Relaxed structures from a DFT study of the aqueous half-reaction [Fe(NH2OH)(H2O)5]³⁺ + e⁻ ⇌ [Fe(NH2OH)(H2O)5]²⁺; ligand, in any protonation state: hydroxylamine

They can include metastable forms and fragments. Learned potentials proposed many of the starting structures.

A dissolved species (1 Fe, 15 H, 1 N and 7 O atoms, charge +3, sextet), relaxed in B3LYP-D4 in a continuum of water:
24
pbc="F F F"
Fe 0.03 0.313 -0.206
N -1.721 -1.199 1.549
O -1.55 -0.011 0.866
H -1.589 -2.002 0.906
H -1.025 -1.29 2.308
O 0.996 -0.723 1.466
O -0.441 0.508 -2.254
O -1.287 2.099 -0.465
O 1.94 0.021 -1.146
O -0.234 -1.82 -0.682
O 1.15 1.933 0.559
H -2.671 -1.227 1.95
H 1.706 -1.347 1.237
H 1.36 -0.152 2.164
H -1.372 0.688 -2.467
H -0.132 -0.165 -2.884
H -1.647 2.432 0.374
H -0.847 2.86 -0.881
H 1.983 -0.718 -1.776
H 2.698 -0.098 -0.549
H 0.57 -2.366 -0.647
H -0.647 -2.015 -1.541
H 0.702 2.529 1.182
H 2.029 1.749 0.935

A dissolved species (1 Fe, 13 H, 1 N and 6 O atoms, charge +3, sextet), relaxed in B3LYP-D4 in a continuum of water:
21
pbc="F F F"
Fe 0.173 0.019 0.386
N -2.178 0.612 -1.247
O -1.612 0.564 0.011
H -2.579 1.55 -1.414
H -2.938 -0.085 -1.322
O 0.493 -0.179 -1.677
O 0.919 1.93 0.31
O -0.028 0.178 2.417
O 2.152 -0.596 0.666
O -0.346 -1.969 0.496
H -1.468 0.413 -1.979
H 1.147 0.411 -2.092
H 0.663 -1.075 -2.018
H 1.867 2.059 0.129
H 0.431 2.599 -0.2
H -0.129 1.062 2.811
H -0.658 -0.412 2.866
H 2.356 -1.055 1.5
H 2.573 -1.11 -0.044
H 0.33 -2.65 0.335
H -1.167 -2.266 0.065

A dissolved species (1 Fe, 15 H, 1 N and 7 O atoms, charge +3, sextet), relaxed in B3LYP-D4 in a continuum of water:
24
pbc="F F F"
Fe 0.323 -0.062 -0.051
N -1.566 1.351 1.647
O -0.234 1.105 1.378
H -2.104 1.398 0.759
H -1.651 2.248 2.151
O 2.207 0.715 0.834
O -1.534 0.703 -1.001
O 1.498 -1.699 0.609
O 0.997 1.294 -1.559
O -1.273 -1.339 0.703
O 0.314 -1.336 -1.764
H -1.968 0.602 2.235
H 2.177 1.67 1.017
H 2.998 0.578 0.285
H -1.325 1.327 -1.717
H -2.151 0.052 -1.377
H 1.951 -1.572 1.46
H 1.09 -2.581 0.638
H 1.311 0.88 -2.382
H 1.671 1.949 -1.312
H -1.026 -1.882 1.471
H -1.635 -1.96 0.048
H -0.345 -1.144 -2.453
H 0.276 -2.296 -1.619

A dissolved species (1 Fe, 13 H, 1 N and 6 O atoms, charge +3, sextet), relaxed in B3LYP-D4 in a continuum of water:
21
pbc="F F F"
Fe -0.277 0.219 -0.174
N -0.069 -2.39 1.13
O -0.879 -1.428 0.563
H -0.203 -3.293 0.644
H 0.932 -2.118 1.064
O 0.51 1.991 -0.968
O -0.073 -0.544 -2.072
O -2.167 0.849 -0.645
O 1.692 -0.347 0.258
O -0.392 1.196 1.635
H -2.383 1.014 -1.58
H -0.346 0.671 2.454
H 1.399 2.263 -0.682
H 0.534 -0.109 -2.696
H 2.183 0.183 0.911
H -0.05 2.785 -0.932
H 0.027 -1.504 -2.187
H -0.315 -2.517 2.126
H 0.144 1.996 1.773
H -2.558 1.574 -0.126
H 2.29 -0.491 -0.497

A dissolved species (1 Fe, 13 H, 1 N and 6 O atoms, charge +3, sextet), relaxed in B3LYP-D4 in a continuum of water:
21
pbc="F F F"
Fe -0.327 0.029 -0.221
N 1.816 -1.896 0.274
O 0.608 -1.625 -0.334
H 2.534 -2.1 -0.442
H 2.134 -1.087 0.844
O 1.193 0.757 1.023
O -1.238 1.902 -0.026
O 0.64 0.825 -1.854
O -1.846 -0.584 -1.443
O -1.4 -0.566 1.429
H 1.725 -2.723 0.889
H 1.723 1.502 0.686
H 0.954 0.972 1.942
H -2.207 1.938 -0.114
H -1.008 2.446 0.747
H 1.501 0.454 -2.115
H 0.7 1.792 -1.941
H -2.729 -0.732 -1.061
H -1.972 -0.127 -2.294
H -1.754 0.111 2.033
H -1.047 -1.288 1.978

A dissolved species (1 Fe, 15 H, 1 N and 7 O atoms, charge +3, sextet), relaxed in B3LYP-D4 in a continuum of water:
24
pbc="F F F"
Fe 0.027 0.307 -0.222
N -1.709 -1.174 1.582
O -1.561 -0.022 0.833
H -2.001 -1.966 0.986
H -0.806 -1.421 2.032
O 0.982 -0.748 1.474
O -0.408 0.488 -2.284
O -1.29 2.08 -0.516
O 1.963 0.063 -1.11
O -0.189 -1.818 -0.691
O 1.102 1.926 0.609
H -2.428 -1.019 2.306
H 1.643 -1.423 1.242
H 1.395 -0.196 2.16
H -1.336 0.677 -2.506
H -0.114 -0.218 -2.884
H -1.642 2.433 0.318
H -0.85 2.83 -0.952
H 2.031 -0.612 -1.807
H 2.695 -0.117 -0.496
H 0.64 -2.301 -0.852
H -0.756 -2.009 -1.458
H 0.633 2.489 1.249
H 1.982 1.752 0.987

A dissolved species (1 Fe, 15 H, 1 N and 7 O atoms, charge +3, sextet), relaxed in B3LYP-D4 in a continuum of water:
24
pbc="F F F"
Fe 0.032 0.317 -0.202
N -1.73 -1.203 1.537
O -1.555 -0.014 0.855
H -1.439 -2.001 0.939
H -1.16 -1.223 2.398
O 1 -0.728 1.459
O -0.452 0.494 -2.25
O -1.274 2.105 -0.465
O 1.937 0.037 -1.151
O -0.219 -1.826 -0.671
O 1.153 1.932 0.578
H -2.725 -1.305 1.79
H 1.739 -1.315 1.225
H 1.329 -0.162 2.178
H -1.388 0.656 -2.458
H -0.139 -0.184 -2.873
H -1.609 2.462 0.375
H -0.838 2.851 -0.911
H 1.987 -0.702 -1.781
H 2.704 -0.065 -0.562
H 0.597 -2.354 -0.669
H -0.668 -2.032 -1.509
H 0.7 2.525 1.201
H 2.022 1.733 0.968

A dissolved species with 12 outer waters (1 Fe, 37 H, 1 N and 18 O atoms, charge +3, sextet), relaxed in B3LYP-D4 in a continuum of water:
57
pbc="F F F"
Fe -0.325 0.159 0.125
N 1.479 -0.035 2.413
O 0.565 0.754 1.733
H 2.212 0.592 2.813
H 1.917 -0.714 1.766
O 0.555 1.742 -0.931
O -1.265 -1.412 1.029
O -1.231 -0.406 -1.626
O 1.346 -1.017 -0.247
O -1.941 1.344 0.642
H 0.969 -0.558 3.155
H 1.352 2.095 -0.447
H 0.89 1.51 -1.839
H -1.126 -1.462 2.013
H -1.165 -2.335 0.643
H -2.051 -0.963 -1.574
H -0.702 -0.732 -2.404
H 2.157 -0.553 -0.6
H 1.231 -1.843 -0.792
H -2.847 0.959 0.42
H -1.898 2.259 0.244
O -2.115 1.229 3.485
H -2.067 1.336 2.51
H -3.062 1.232 3.691
O 1.79 0.942 -3.202
H 2.094 1.577 -3.868
H 2.58 0.703 -2.66
O 3.203 2.108 2.95
H 2.832 2.786 3.539
H 4.127 2.009 3.231
O -0.788 -1.135 3.655
H -1.088 -1.74 4.35
H -1.33 -0.308 3.743
O 3.477 0.312 -1.172
H 4.37 -0.054 -1.081
H 3.446 1.14 -0.632
O -3.511 -1.83 -1.451
H -3.992 -1.99 -2.279
H -3.415 -2.702 -1.034
O 0.282 -1.242 -3.669
H 0.896 -0.464 -3.672
H -0.102 -1.302 -4.557
O -4.295 0.335 0.079
H -4.119 -0.493 -0.425
H -4.758 0.053 0.883
O 2.849 2.544 0.243
H 2.984 2.459 1.218
H 3.211 3.407 -0.006
O 0.957 -3.122 -1.846
H 1.706 -3.694 -2.074
H 0.751 -2.587 -2.651
O -0.929 -3.815 0.009
H -1.721 -4.217 -0.38
H -0.307 -3.671 -0.742
O -1.431 3.686 -0.527
H -0.66 3.211 -0.903
H -1.988 3.913 -1.288

A dissolved species (1 Fe, 13 H, 1 N and 6 O atoms, charge +2, quintet), relaxed in B3LYP-D4 in a continuum of water:
21
pbc="F F F"
Fe 0.013 -0.354 -0.182
N -0.703 2.445 0.471
O -0.909 1.43 -0.452
H -1.601 2.838 0.792
H -0.19 2.087 1.3
O 1.036 -2.227 0.186
O 0.643 0.357 1.811
O -1.699 -1.394 0.695
O -0.626 -1.017 -2.145
O 1.949 0.277 -0.991
H -0.153 3.216 0.061
H 0.504 -3.032 0.084
H 1.841 -2.374 -0.338
H 1.594 0.415 1.995
H 0.249 -0.067 2.591
H -1.988 -1.091 1.571
H -2.506 -1.428 0.157
H -1.579 -1.076 -2.315
H -0.252 -0.564 -2.918
H 1.941 0.618 -1.9
H 2.435 0.94 -0.474

A dissolved species (1 Fe, 11 H, 1 N and 5 O atoms, charge +2, quintet), relaxed in B3LYP-D4 in a continuum of water:
18
pbc="F F F"
Fe -0.169 -0.311 -0.228
N 2.152 1.19 0.739
O 1.731 0.228 -0.167
H 2.565 1.998 0.248
H 2.869 0.806 1.373
O -1.603 0.63 -1.428
O -0.627 1.093 1.366
O 0.124 -1.742 -1.792
O -0.972 -1.852 0.938
H 1.357 1.53 1.313
H -1.607 0.515 -2.392
H -1.886 1.543 -1.255
H -1.198 1.856 1.179
H -0.904 0.756 2.234
H 0.697 -2.507 -1.627
H 0.36 -1.42 -2.677
H -1.301 -2.661 0.513
H -1.587 -1.653 1.663

A dissolved species (1 Fe, 13 H, 1 N and 6 O atoms, charge +2, quintet), relaxed in B3LYP-D4 in a continuum of water:
21
pbc="F F F"
Fe -0.206 -0.046 0.325
N 2.276 -0.214 -1.164
O 1.713 -0.626 0.034
H 2.48 0.799 -1.159
H 1.631 -0.394 -1.955
O -0.893 -2.032 0.913
O -2.252 0.659 0.441
O -0.544 -0.45 -1.813
O -0.041 0.421 2.429
O 0.404 1.982 -0.284
H -0.169 2.445 -0.916
H 0.443 1.227 2.671
H -0.391 -2.475 1.616
H -0.962 0.231 -2.363
H -2.833 0.372 -0.283
H 3.158 -0.716 -1.342
H 0.29 -0.272 3.024
H -2.73 0.443 1.258
H -0.966 -1.287 -2.063
H 0.569 2.621 0.427
H -0.977 -2.688 0.203

A dissolved species (1 Fe, 13 H, 1 N and 6 O atoms, charge +2, quintet), relaxed in B3LYP-D4 in a continuum of water:
21
pbc="F F F"
Fe 0.112 0.095 -0.353
N -1.881 -0.785 1.564
O -1.771 -0.341 0.255
H -1.524 -1.749 1.669
H -1.335 -0.182 2.205
O 0.754 -1.828 0.51
O 0.45 0.957 1.644
O 2.187 0.524 -0.802
O -0.047 -0.737 -2.343
O -0.441 2.022 -1.216
H -2.866 -0.775 1.868
H 0.888 -2.562 -0.11
H 1.548 -1.814 1.067
H 1.224 0.67 2.156
H 0.411 1.921 1.746
H 2.576 1.262 -0.305
H 2.391 0.704 -1.735
H -0.081 -1.704 -2.426
H -0.751 -0.401 -2.921
H -0.696 2.718 -0.589
H -1.147 2.006 -1.882

A dissolved species (1 Fe, 13 H, 1 N and 6 O atoms, charge +2, quintet), relaxed in B3LYP-D4 in a continuum of water:
21
pbc="F F F"
Fe 0.278 -0.098 -0.47
N -1.27 0.137 2.271
O -1.456 -0.41 0.967
H 0.483 0.212 2.036
H -1.714 1.062 2.289
O -1.091 -0.419 -2.06
O 1.255 0.136 1.401
O 2.012 0.17 -1.675
O 0.594 -2.225 -0.479
O -0.178 1.997 -0.646
H -1.776 -0.468 2.926
H -2.376 -0.273 0.676
H -1.511 -1.292 -2.117
H -1.802 0.232 -2.18
H 1.782 0.944 1.51
H 2.438 1.042 -1.706
H 2.732 -0.479 -1.628
H 1.496 -2.553 -0.624
H 0.246 -2.733 0.272
H 0.551 2.611 -0.831
H -0.693 2.407 0.067

A dissolved species (1 Fe, 15 H, 1 N and 7 O atoms, charge +2, quintet), relaxed in B3LYP-D4 in a continuum of water:
24
pbc="F F F"
Fe -0.355 -0.071 0.017
N 1.518 -0.278 1.175
O 2.619 0.236 0.438
H 1.72 -1.259 1.401
H 1.465 0.234 2.063
O 0.613 1.93 -0.626
O -1.402 -0.985 1.725
O -1.988 0.272 -1.304
O 1.018 -0.653 -1.744
O -0.641 -2.325 -0.449
O -1.214 1.65 1.313
H 3.421 0.143 0.983
H 1.572 1.818 -0.495
H 0.506 2.132 -1.569
H -1.156 -1.899 1.937
H -1.369 -0.494 2.561
H -2.036 -0.215 -2.142
H -2.252 1.184 -1.505
H 0.854 -0.141 -2.553
H 1.925 -0.421 -1.477
H -1.556 -2.603 -0.611
H -0.187 -2.421 -1.302
H -2.181 1.732 1.326
H -0.893 2.434 0.84

A dissolved species with 12 outer waters (1 Fe, 37 H, 1 N and 18 O atoms, charge +2, quintet), relaxed in B3LYP-D4 in a continuum of water:
57
pbc="F F F"
Fe 0.934 -0.03 -0.206
N -1.204 -1.13 1.607
O -1 -0.503 0.375
H -0.479 -1.852 1.748
H -1.138 -0.419 2.382
O 1.409 -1.917 0.788
O 1.37 1.129 1.616
O 3.024 0.308 -0.69
O 0.804 -1.072 -2.152
O 0.343 1.792 -1.199
H -2.153 -1.55 1.609
H 1.245 -2.685 0.203
H 2.309 -2.015 1.195
H 2.29 1.058 1.964
H 1.185 2.083 1.457
H 3.375 1.168 -0.411
H 3.225 0.221 -1.657
H 0.773 -2.039 -1.962
H -0.013 -0.897 -2.679
H 0.287 2.54 -0.562
H -0.506 1.794 -1.704
O -3.995 -1.479 0.787
H -3.956 -0.547 0.487
H -4.808 -1.549 1.31
O -2.057 1.706 -2.536
H -1.994 0.825 -2.981
H -2.245 2.35 -3.234
O 3.164 -0.284 -3.324
H 3.031 0.453 -3.939
H 2.259 -0.615 -3.115
O 0.274 3.531 0.912
H 0.527 4.465 0.966
H -0.638 3.458 1.291
O -2.111 -2.354 -1.234
H -2.966 -2.441 -0.776
H -1.655 -1.641 -0.709
O -3.065 1.143 0.013
H -2.259 0.57 0.145
H -2.949 1.459 -0.908
O -2.191 2.897 1.879
H -2.613 2.337 1.173
H -2.872 3.514 2.186
O 3.859 -1.959 1.907
H 3.94 -2.489 2.715
H 3.949 -1.024 2.2
O 0.365 -3.603 -1.174
H 0.499 -4.469 -1.587
H -0.604 -3.436 -1.178
O 3.918 0.749 2.558
H 4.613 1.235 2.084
H 4.054 0.969 3.494
O -0.815 0.983 3.382
H -1.358 1.69 2.965
H 0.059 1.076 2.946
O -1.638 -0.826 -3.406
H -2 -1.463 -2.74
H -1.8 -1.211 -4.28
